Relaxed structures from a DFT study of these cases:
- an O vacancy with added H near the interface of amorphous HfO2 on amorphous In3GaZn2O8
- an O vacancy near the interface of amorphous HfO2 on amorphous In3GaZn2O8

They can include metastable forms and reference structures, such as a clean host or a free molecule. Learned potentials proposed many of the starting structures, and made any amorphous part.

A periodic cell (Ga10HHf40In30O159Zn20, charge +3), relaxed in r2SCAN:
260
Lattice="11 0 0 0 11 0 0 0 26.6804" pbc="T T T"
O 4.385 5.722 0.344
In 1.736 9.231 0.268
O 5.088 10.969 0.51
Ga 0.849 4.057 0.728
O 3.485 8.243 0.743
In 9.638 1.805 0.923
O 10.513 5.362 0.891
Zn 5.063 1.835 1.068
O 0.423 7.752 1.133
O 7.008 5.274 1.424
Zn 6.919 7.368 1.436
O 7.423 9.632 1.494
O 8.869 7.318 1.629
In 9.637 9.366 1.777
O 0.603 2.593 1.91
O 0.722 10.178 1.915
In 1.889 0.924 1.991
O 1.962 5.038 1.953
In 4.867 9.487 1.971
In 3.662 6.494 2.108
Zn 7.221 0.383 2.294
In 8.892 5.212 2.305
O 9.255 0.378 2.436
O 3.583 2.123 2.436
Zn 5.897 4.097 2.429
Ga 0.748 6.42 2.407
O 6.423 2.247 2.464
O 9.166 3.159 2.743
O 5.39 7.589 2.772
O 3.135 10.383 2.972
Zn 3.02 3.78 3.252
O 2.118 7.285 3.353
O 4.595 5.004 3.485
O 10.526 5.834 3.645
O 5.771 10.678 3.571
In 1.561 9.208 3.727
Zn 4.24 0.843 3.856
Zn 7.743 2.428 3.884
O 10.299 9.065 3.898
In 0.006 3.363 3.956
O 7.915 5.58 4.226
O 0.731 1.241 4.253
In 9.965 0.12 4.446
In 5.777 6.559 4.643
In 9.241 7.335 4.569
O 8.007 0.652 4.83
O 1.854 3.94 4.757
O 7.299 8.053 4.875
In 6.639 9.891 5.316
O 3.534 1.281 5.557
O 7.014 3.067 5.587
O 9.787 3.591 5.642
Ga 8.077 4.596 5.821
O 3.862 6.955 5.764
O 1.876 9.368 5.836
In 2.609 5.294 6.121
In 1.561 0.98 6.205
O 6.324 5.462 6.323
O 10.598 0.033 6.493
O 10.024 7.72 6.457
O 4.819 9.682 6.525
Ga 3.371 8.503 6.624
In 7.659 1.402 6.775
Zn 5.432 3.567 6.771
Zn 0.188 9.166 6.878
Ga 4.322 0.419 6.989
O 7.547 10.339 7.159
O 3.732 4.176 7.434
O 1.035 5.537 7.437
O 5.659 1.543 7.463
O 8.811 5.134 7.528
In 10.689 3.928 7.568
O 0.807 2.159 7.876
Ga 9.25 6.92 7.868
O 2.794 0.282 7.992
O 8.933 2.228 8.127
Zn 6.335 6.062 8.104
O 2.931 8.131 8.428
O 7.625 7.468 8.481
In 10.261 0.618 8.58
O 6.207 3.926 8.634
O 0.325 9.754 8.791
Zn 1.452 6.722 8.935
In 7.141 9.417 8.966
Zn 2.191 1.996 9.217
O 10.457 7.047 9.29
Zn 5.793 1.843 9.432
In 8.12 3.821 9.38
In 4.205 4.475 9.482
In 2.301 9.882 9.574
O 10.188 4.276 9.747
O 5.422 6.189 9.797
O 8.98 10.083 9.77
O 3.999 2.429 9.862
O 6.281 0.044 10.034
O 2.721 5.907 10.232
Ga 10.391 8.84 10.304
In 4.075 7.572 10.532
O 10.096 1.347 10.573
O 1.973 0.614 10.679
O 7.299 2.434 10.713
Ga 9.804 5.976 10.773
O 1.221 8.274 10.824
O 6.164 8.63 10.771
O 1.667 3.171 11.042
O 8.09 5.237 10.983
In 8.215 0.589 11.142
O 3.73 9.522 11.115
O 9.12 7.705 11.33
In 6.973 6.86 11.422
In 10.656 3.135 11.515
Ga 5.42 10.271 11.569
Zn 0.507 0.45 11.864
In 3.362 1.927 11.856
In 2.064 4.968 12.016
O 4.019 4.071 12.091
O 10.823 5.272 12.185
O 10.598 9.802 12.213
Zn 6.424 2.95 12.326
O 5.319 1.157 12.353
O 4.988 6.853 12.501
O 7.554 10.378 12.703
In 1.155 8.434 12.892
O 10.715 1.706 13.113
In 8.958 8.809 13.143
Ga 4.78 5.212 13.293
O 7.761 1.914 13.435
O 2.454 1.002 13.501
O 2.108 6.548 13.462
O 5.088 9.959 13.545
O 6.296 4.269 13.708
O 7.43 7.478 13.68
O 1.243 3.965 13.915
Zn 5.621 8.141 13.882
O 10.513 7.594 13.974
H 8.072 2.568 14.072
Hf 6.382 0.478 14.239
Hf 0.125 5.684 14.31
Zn 3.321 10.463 14.307
Zn 9.754 0.76 14.652
Hf 1.167 2.1 14.674
O 2.194 8.832 14.69
O 4.157 5.311 15.047
O 5.092 1.934 15.089
O 9.396 5.246 15.2
O 8.143 0.089 15.344
Zn 7.904 6.573 15.319
O 0.468 0.019 15.354
Hf 3.025 7.03 15.412
O 10.351 2.454 15.565
O 4.821 8.015 15.628
Hf 5.69 3.871 15.718
O 1.275 6.046 15.971
O 2.416 2.421 16.221
O 7.435 2.675 16.209
O 5.872 10.803 16.185
O 3.085 10.745 16.271
O 6.787 5.387 16.41
Hf 9.173 3.714 16.547
Hf 1.319 9.815 16.645
Hf 4.326 1.202 16.881
O 7.647 7.89 16.893
Hf 7.77 0.794 17.247
Hf 5.802 8.922 17.162
O 2.538 7.852 17.329
O 10.773 8.204 17.336
O 4.661 3.385 17.351
O 0.108 4.163 17.569
O 9.491 10.67 17.659
Hf 1.979 3.325 17.924
Hf 0.857 6.566 17.925
O 9.187 2.106 18.178
O 8.676 4.767 18.166
O 5.962 1.257 18.316
Hf 7.036 6.024 18.35
Hf 9.026 8.759 18.291
O 5.335 7.397 18.418
O 4.511 9.903 18.491
O 7.225 9.977 18.453
O 1.262 10.698 18.453
O 3.331 1.875 18.676
O 2.241 5.15 18.795
O 0.837 2.154 19.099
Hf 10.456 0.559 19.236
O 5.994 4.794 19.359
Hf 3.67 8.163 19.437
Hf 5.23 2.986 19.464
Hf 10.073 3.701 19.451
O 8.326 7.198 19.466
O 10.709 5.882 19.555
O 1.526 7.669 19.712
O 10.044 9.425 19.94
Hf 5.912 10.717 20.015
Hf 2.486 0.668 20.106
O 6.818 2.407 20.505
O 4.508 1.02 20.716
O 9.803 1.955 20.68
O 8.699 4.513 20.697
O 3.641 6.586 20.717
O 2.697 9.699 20.721
Hf 1.552 5.73 20.752
O 5.074 9.042 20.891
O 0.602 0.17 20.997
O 0.488 3.972 21.051
O 4.277 3.681 21.15
Hf 9.294 6.352 21.155
Hf 0.687 9.063 21.209
O 7.368 10.625 21.326
O 2.278 1.905 21.721
O 0.13 6.964 21.893
Hf 7.509 3.453 21.984
Hf 0.282 2.107 22.109
O 8.025 7.607 22.088
Hf 4.435 5.473 22.262
O 6.44 5.176 22.389
O 2.282 5.608 22.607
Hf 3.911 9.111 22.612
Hf 4.152 2.131 22.66
Hf 8.202 9.52 22.665
O 1.969 8.552 22.821
O 10.222 9.383 22.777
O 4.209 0.008 23.108
O 8.894 5.364 23.069
O 6.205 2.332 23.234
O 8.935 2.59 23.252
O 4.826 7.358 23.285
O 4.061 4.022 23.645
O 0.597 0.648 23.718
O 0.461 3.23 23.813
Hf 7.28 6.574 23.814
Hf 1.372 6.869 23.878
O 8.629 10.906 24.237
O 7.283 8.634 24.271
O 3.215 1.798 24.547
Hf 9.748 4.186 24.534
Hf 7.536 1.681 24.67
Hf 10.508 10.226 24.696
O 6.143 0.169 24.916
O 10.947 5.889 24.912
O 3.75 9.173 24.86
O 5.77 5.771 24.993
O 2.818 6.295 25.095
O 0.592 8.482 25.247
Hf 4.138 0.094 25.262
Hf 1.195 1.865 25.267
O 8.059 3.492 25.464
O 8.419 6.245 25.499
Hf 3.877 4.3 25.616
Hf 4.514 7.363 25.606
Hf 7.283 9.878 26.092
O 10.866 0.529 26.2
O 10.615 3.093 26.187
O 9.292 9.124 26.224
O 2.188 3.474 26.282
Zn 6.775 4.657 26.298
O 5.304 3.121 26.355
Hf 10.043 7.084 26.361
O 2.405 0.29 26.52
O 7.943 0.938 26.623
O 6.06 8.265 26.575

A periodic cell (Ga10HHf40In30O159Zn20, charge +3), relaxed in r2SCAN:
260
Lattice="11 0 0 0 11 0 0 0 26.6804" pbc="T T T"
O 4.382 5.721 0.344
In 1.733 9.227 0.26
O 5.085 10.975 0.515
Ga 0.844 4.054 0.724
O 3.479 8.242 0.747
In 9.633 1.801 0.915
O 10.51 5.36 0.892
Zn 5.055 1.84 1.072
O 0.42 7.749 1.139
O 7 5.272 1.419
Zn 6.914 7.363 1.434
O 7.417 9.631 1.494
O 8.863 7.316 1.65
In 9.631 9.364 1.773
O 0.601 2.59 1.909
O 0.716 10.175 1.911
In 1.888 0.92 1.984
O 1.956 5.035 1.953
In 4.865 9.488 1.967
In 3.653 6.497 2.104
Zn 7.21 0.388 2.278
In 8.884 5.201 2.295
O 9.246 0.377 2.433
O 3.579 2.117 2.443
Zn 5.888 4.105 2.434
Ga 0.738 6.414 2.409
O 6.413 2.253 2.469
O 9.155 3.151 2.734
O 5.383 7.589 2.775
O 3.133 10.383 2.97
Zn 3.013 3.778 3.239
O 2.11 7.275 3.363
O 4.581 5.01 3.495
O 10.514 5.822 3.645
O 5.764 10.677 3.575
In 1.558 9.206 3.71
Zn 4.23 0.84 3.868
Zn 7.732 2.428 3.888
In 0.003 3.354 3.94
O 10.293 9.067 3.904
O 0.735 1.235 4.249
O 7.892 5.579 4.212
In 9.955 0.132 4.433
In 9.221 7.333 4.544
In 5.76 6.569 4.647
O 7.994 0.656 4.834
O 1.853 3.925 4.753
O 7.287 8.054 4.896
In 6.627 9.896 5.319
O 3.543 1.276 5.581
O 6.98 3.069 5.596
O 9.753 3.569 5.605
Ga 8.047 4.595 5.801
O 3.848 6.975 5.79
O 1.878 9.398 5.819
In 2.626 5.282 6.095
In 1.563 0.949 6.203
O 6.316 5.479 6.33
O 10.009 7.696 6.443
O 10.579 0.039 6.475
Ga 3.35 8.526 6.648
O 4.819 9.686 6.571
In 7.641 1.402 6.777
Zn 5.411 3.576 6.818
Zn 0.167 9.16 6.802
Ga 4.323 0.43 7.031
O 7.56 10.331 7.159
O 0.996 5.504 7.359
O 5.658 1.561 7.502
In 10.674 3.88 7.512
O 3.718 4.228 7.491
O 8.816 5.112 7.505
O 0.8 2.141 7.876
Ga 9.267 6.883 7.858
O 2.78 0.285 8.012
O 8.948 2.228 8.104
Zn 6.312 6.071 8.117
O 2.858 8.149 8.448
O 7.668 7.431 8.55
In 10.25 0.593 8.57
O 6.198 3.971 8.649
O 0.305 9.705 8.7
Zn 1.484 6.643 8.819
In 7.14 9.416 8.963
Zn 2.188 2.017 9.23
In 8.122 3.836 9.318
O 10.498 7.006 9.301
Zn 5.798 1.857 9.496
In 4.171 4.482 9.568
In 2.237 9.929 9.616
O 10.15 4.304 9.741
O 5.398 6.193 9.81
O 8.98 10.062 9.807
O 4.005 2.421 9.865
O 6.335 0.062 10.021
Ga 10.312 8.769 10.128
O 2.656 6.019 10.265
In 4.078 7.614 10.526
O 10.084 1.286 10.57
O 1.904 0.668 10.711
O 7.324 2.498 10.698
O 6.137 8.629 10.725
Ga 9.788 5.953 10.833
O 1.738 3.275 10.95
O 8.046 5.176 11.118
O 0.934 8.754 11.07
O 3.726 9.558 11.076
In 8.175 0.637 11.2
O 9.121 7.709 11.326
In 10.748 3.107 11.412
In 6.943 6.878 11.427
Ga 5.433 10.287 11.578
Zn 0.45 0.375 11.908
In 3.41 1.946 11.881
O 4.011 4.135 12.047
In 2.058 5.027 12.059
O 10.825 5.252 12.199
O 5.312 1.089 12.318
Zn 7.09 3.49 12.291
O 4.954 6.885 12.492
O 7.425 10.318 12.631
O 10.804 1.839 13.051
In 0.991 8.553 13.116
O 10.458 10.135 13.061
In 8.86 8.802 13.158
O 7.831 1.92 13.275
Ga 4.792 5.226 13.272
O 2.46 1.028 13.519
O 2.047 6.636 13.479
O 5.057 9.963 13.604
O 6.372 4.423 13.73
O 7.377 7.442 13.663
H 8.595 2.141 13.828
Zn 5.585 8.154 13.899
O 1.304 4.018 13.952
O 10.389 7.521 14.003
Hf 6.365 0.538 14.17
Hf 0.107 5.662 14.335
Zn 3.318 10.502 14.35
Zn 9.934 0.384 14.655
Hf 1.145 2.128 14.668
O 2.191 8.851 14.797
O 5.085 1.968 15.049
O 4.14 5.297 15.011
O 9.371 5.192 15.192
O 8.155 0.12 15.253
Zn 7.897 6.542 15.308
Hf 3.021 7.014 15.418
O 0.631 0.084 15.503
O 10.277 2.353 15.482
Hf 5.705 3.881 15.71
O 4.814 7.991 15.652
O 1.265 6.057 15.992
O 2.435 2.433 16.217
O 7.409 2.665 16.215
O 5.915 10.838 16.173
O 3.174 10.73 16.334
O 6.747 5.419 16.422
Hf 9.187 3.639 16.517
Hf 1.418 9.8 16.73
Hf 4.365 1.236 16.871
O 7.666 7.906 16.866
Hf 7.775 0.77 17.189
Hf 5.811 8.93 17.155
O 4.699 3.398 17.351
O 2.575 7.833 17.366
O 10.808 8.217 17.351
O 0.104 4.09 17.537
O 9.509 10.661 17.622
Hf 1.979 3.305 17.922
Hf 0.877 6.58 17.942
O 8.676 4.738 18.134
O 9.192 2.081 18.17
O 5.976 1.256 18.317
Hf 9.037 8.757 18.271
Hf 7.053 6.008 18.353
O 5.371 7.404 18.427
O 7.244 9.98 18.442
O 4.542 9.886 18.514
O 1.299 10.674 18.527
O 3.35 1.879 18.679
O 2.235 5.131 18.795
O 0.846 2.13 19.107
Hf 10.454 0.548 19.235
Hf 10.063 3.686 19.428
O 6.01 4.793 19.381
Hf 5.245 2.983 19.464
O 10.717 5.866 19.539
O 8.351 7.194 19.453
Hf 3.708 8.152 19.454
O 1.54 7.664 19.73
O 10.049 9.433 19.931
Hf 5.928 10.723 20.008
Hf 2.496 0.669 20.114
O 6.827 2.395 20.511
O 4.519 1.015 20.723
O 9.798 1.946 20.671
O 8.698 4.51 20.682
O 3.654 6.563 20.714
O 2.714 9.697 20.743
Hf 1.556 5.712 20.751
O 5.093 9.04 20.91
O 0.604 0.171 21.013
O 0.479 3.963 21.046
Hf 9.302 6.344 21.144
O 4.288 3.674 21.155
Hf 0.697 9.066 21.204
O 7.385 10.62 21.322
O 2.282 1.908 21.729
O 0.133 6.952 21.887
Hf 7.518 3.45 21.981
Hf 0.28 2.102 22.1
O 8.031 7.594 22.083
Hf 4.442 5.465 22.263
O 6.446 5.17 22.395
O 2.285 5.597 22.607
Hf 3.911 9.116 22.614
Hf 4.155 2.128 22.66
Hf 8.205 9.507 22.659
O 1.967 8.547 22.826
O 10.224 9.373 22.776
O 4.21 0.01 23.117
O 8.898 5.352 23.064
O 6.211 2.33 23.236
O 8.941 2.58 23.248
O 4.816 7.354 23.292
O 4.064 4.017 23.649
O 0.598 0.641 23.72
O 0.462 3.223 23.812
Hf 7.287 6.564 23.812
Hf 1.373 6.862 23.869
O 8.628 10.895 24.238
O 7.283 8.623 24.27
Hf 9.751 4.179 24.529
O 3.215 1.798 24.554
Hf 7.539 1.673 24.664
Hf 10.509 10.22 24.691
O 6.144 0.162 24.917
O 10.948 5.883 24.911
O 3.745 9.174 24.868
O 5.774 5.771 24.995
O 2.815 6.29 25.097
O 0.587 8.473 25.249
Hf 4.139 0.095 25.265
Hf 1.194 1.86 25.263
O 8.062 3.483 25.462
O 8.423 6.239 25.5
Hf 3.871 4.297 25.616
Hf 4.513 7.359 25.598
Hf 7.283 9.869 26.087
O 10.862 0.525 26.199
O 10.616 3.09 26.187
O 9.291 9.116 26.229
O 2.187 3.47 26.285
Zn 6.773 4.645 26.293
O 5.3 3.123 26.36
Hf 10.048 7.079 26.357
O 2.402 0.286 26.523
O 7.938 0.932 26.624
O 6.053 8.265 26.578

A periodic cell (Ga10HHf40In30O159Zn20, charge +2, net moment 1 μB), relaxed in r2SCAN:
260
Lattice="11 0 0 0 11 0 0 0 26.6804" pbc="T T T"
O 4.388 5.74 0.331
In 1.743 9.25 0.281
O 5.106 10.981 0.496
Ga 0.836 4.076 0.736
O 3.499 8.261 0.727
In 9.629 1.824 0.935
O 10.503 5.377 0.879
Zn 5.083 1.844 1.089
O 0.434 7.757 1.116
O 7.017 5.286 1.406
Zn 6.917 7.375 1.421
O 7.433 9.668 1.484
O 8.867 7.337 1.563
In 9.635 9.382 1.787
O 0.594 2.601 1.895
O 0.722 10.187 1.917
In 1.882 0.941 2.023
O 1.956 5.051 1.956
In 4.868 9.511 1.974
In 3.669 6.506 2.102
In 8.896 5.25 2.313
Zn 7.243 0.389 2.359
O 3.59 2.133 2.433
Zn 5.927 4.11 2.443
Ga 0.757 6.447 2.413
O 9.265 0.397 2.453
O 6.449 2.262 2.47
O 9.166 3.19 2.728
O 5.402 7.608 2.747
O 3.14 10.399 2.971
Zn 3.035 3.791 3.261
O 2.136 7.316 3.326
O 4.602 5.021 3.459
O 10.523 5.887 3.649
O 5.777 10.693 3.569
In 1.564 9.228 3.748
Zn 4.245 0.858 3.872
Zn 7.77 2.463 3.907
O 10.291 9.071 3.894
In 0.003 3.379 3.957
O 0.741 1.26 4.249
O 7.906 5.617 4.211
In 9.98 0.123 4.48
In 5.77 6.589 4.628
In 9.243 7.363 4.631
O 1.861 3.925 4.761
O 8.02 0.681 4.855
O 7.291 8.082 4.894
In 6.641 9.925 5.334
O 3.572 1.321 5.569
O 7.012 3.108 5.6
O 9.768 3.634 5.616
O 3.866 6.938 5.736
Ga 8.073 4.648 5.826
O 1.873 9.302 5.835
In 2.602 5.284 6.139
In 1.583 1.116 6.218
O 6.324 5.512 6.311
O 10.661 0.047 6.51
O 9.908 7.864 6.539
O 4.803 9.702 6.481
Ga 3.386 8.483 6.603
In 7.657 1.453 6.804
Zn 5.461 3.594 6.8
Zn 0.252 9.177 6.938
Ga 4.335 0.43 7.017
O 7.526 10.392 7.192
O 3.769 4.199 7.435
O 0.992 5.524 7.409
O 5.654 1.609 7.496
O 8.794 5.212 7.511
In 10.608 3.938 7.591
O 2.756 0.315 7.946
O 0.831 2.222 7.921
Ga 9.15 6.979 7.91
O 9.017 2.309 8.062
Zn 6.277 6.139 8.074
O 2.902 8.089 8.392
In 10.27 0.618 8.547
O 6.259 4.169 8.702
O 7.553 7.508 8.724
Zn 1.416 6.69 8.9
O 0.409 9.76 8.872
In 7.007 9.556 9.007
Zn 2.177 1.984 9.304
O 10.424 7.024 9.271
Zn 5.613 1.472 9.498
In 8.031 3.613 9.533
In 4.275 4.462 9.47
In 2.51 9.862 9.516
O 5.199 10.544 9.593
O 5.265 6.46 9.74
O 8.947 10.114 9.719
O 10.043 4.242 9.835
O 4.008 2.453 9.894
O 2.622 5.634 10.177
Ga 10.42 8.804 10.232
O 7.29 1.854 10.319
O 10.293 1.284 10.538
O 2.249 0.514 10.72
In 3.671 7.359 10.729
O 1.368 8.007 10.746
Ga 9.793 5.931 10.766
In 6.906 7.024 11.045
O 1.644 3.005 11.153
O 7.984 5.232 11.195
O 6.661 9.064 11.194
In 8.486 0.532 11.285
O 9.11 7.649 11.266
O 3.577 9.253 11.476
Ga 5.196 10.176 11.521
In 10.637 3.052 11.608
Zn 0.693 0.338 11.752
In 3.544 1.922 11.922
O 10.7 9.666 11.995
In 2.051 4.82 12.058
O 4.018 4.042 12.158
O 10.826 5.289 12.189
O 5.422 0.907 12.285
O 5.075 6.794 12.452
O 8.809 2.903 12.745
In 1.253 8.378 12.801
O 10.87 1.353 13.135
Zn 8.024 4.637 13.071
In 8.992 8.733 13.057
O 8.083 10.685 13.104
Ga 4.879 5.154 13.282
O 2.13 6.475 13.437
O 2.63 1.013 13.584
H 9.235 2.611 13.571
O 5.187 9.873 13.687
O 7.523 7.447 13.764
O 1.153 3.892 13.923
O 6.392 4.368 13.927
O 10.574 7.603 13.935
Zn 5.697 8.038 13.876
Hf 6.303 0.461 14.233
Hf 0.134 5.694 14.274
Zn 3.361 10.371 14.312
Zn 9.757 0.539 14.646
Hf 1.157 1.993 14.646
O 2.221 8.784 14.65
O 9.27 5.168 14.958
O 4.131 5.285 15.011
O 5.153 1.971 15.124
O 8.031 0.51 15.409
O 10.273 2.424 15.417
Zn 7.885 6.638 15.446
Hf 3.043 7.006 15.391
O 0.452 10.95 15.434
O 4.84 7.958 15.648
Hf 5.663 3.942 15.841
O 1.248 6.07 15.952
O 2.388 2.317 16.227
O 5.818 10.782 16.184
O 3.097 10.682 16.286
O 7.373 2.872 16.424
Hf 9.22 3.705 16.499
O 6.653 5.547 16.489
Hf 1.347 9.767 16.704
Hf 4.276 1.186 16.864
O 7.663 7.976 16.93
Hf 5.783 8.936 17.169
Hf 7.726 0.923 17.326
O 2.536 7.847 17.323
O 4.465 3.458 17.389
O 10.768 8.234 17.37
O 0.15 4.155 17.502
O 9.443 10.745 17.686
Hf 2.054 3.332 17.893
Hf 0.864 6.576 17.917
O 8.766 4.922 18.035
O 9.225 2.195 18.156
O 5.891 1.297 18.305
Hf 9.017 8.828 18.323
Hf 7.062 6.056 18.406
O 5.356 7.43 18.475
O 4.494 9.915 18.513
O 7.195 10.033 18.484
O 1.26 10.707 18.477
O 3.319 1.837 18.68
O 2.233 5.171 18.793
O 0.862 2.204 19.095
Hf 10.473 0.613 19.233
O 6.021 4.763 19.327
Hf 10.116 3.763 19.411
Hf 5.196 2.991 19.479
O 10.729 5.899 19.545
O 8.352 7.262 19.5
Hf 3.683 8.183 19.465
O 1.536 7.696 19.717
O 10.049 9.49 19.955
Hf 5.897 10.733 20.035
Hf 2.479 0.695 20.141
O 6.815 2.401 20.479
O 8.658 4.553 20.59
O 4.5 1.053 20.736
O 9.8 2.011 20.654
O 3.65 6.591 20.724
O 2.694 9.729 20.745
Hf 1.568 5.756 20.752
O 5.069 9.063 20.915
O 0.592 0.214 21.01
O 0.465 4.015 21.059
O 4.268 3.71 21.154
Hf 9.31 6.359 21.155
Hf 0.686 9.093 21.215
O 7.35 10.637 21.349
O 2.268 1.948 21.741
Hf 7.538 3.465 21.945
O 0.14 6.99 21.881
Hf 0.26 2.144 22.12
O 8.049 7.61 22.095
Hf 4.442 5.498 22.285
O 6.448 5.184 22.367
O 2.284 5.624 22.609
Hf 3.905 9.14 22.638
Hf 4.149 2.159 22.674
Hf 8.21 9.527 22.669
O 1.969 8.575 22.829
O 10.233 9.396 22.779
O 8.901 5.338 23.013
O 4.192 0.042 23.115
O 6.219 2.359 23.197
O 8.962 2.597 23.218
O 4.826 7.377 23.283
O 0.59 0.679 23.72
O 4.069 4.043 23.654
O 0.466 3.261 23.817
Hf 7.291 6.577 23.805
Hf 1.378 6.888 23.884
O 8.638 10.919 24.22
O 7.286 8.642 24.263
Hf 9.748 4.215 24.537
Hf 7.547 1.691 24.639
O 3.219 1.832 24.562
Hf 10.514 10.242 24.703
O 6.146 0.193 24.895
O 10.954 5.906 24.902
O 3.769 9.197 24.856
O 5.78 5.789 24.983
O 2.826 6.316 25.089
O 0.6 8.502 25.246
Hf 4.14 0.123 25.273
Hf 1.188 1.884 25.276
O 8.036 3.514 25.411
O 8.451 6.23 25.447
Hf 3.866 4.311 25.626
Hf 4.527 7.382 25.607
Hf 7.284 9.911 26.094
O 10.868 0.543 26.203
O 10.596 3.106 26.177
O 9.292 9.145 26.206
O 2.17 3.505 26.277
Zn 6.761 4.648 26.295
O 5.291 3.132 26.361
Hf 10.046 7.11 26.359
O 2.408 0.307 26.516
O 7.957 0.966 26.587
O 6.076 8.281 26.559
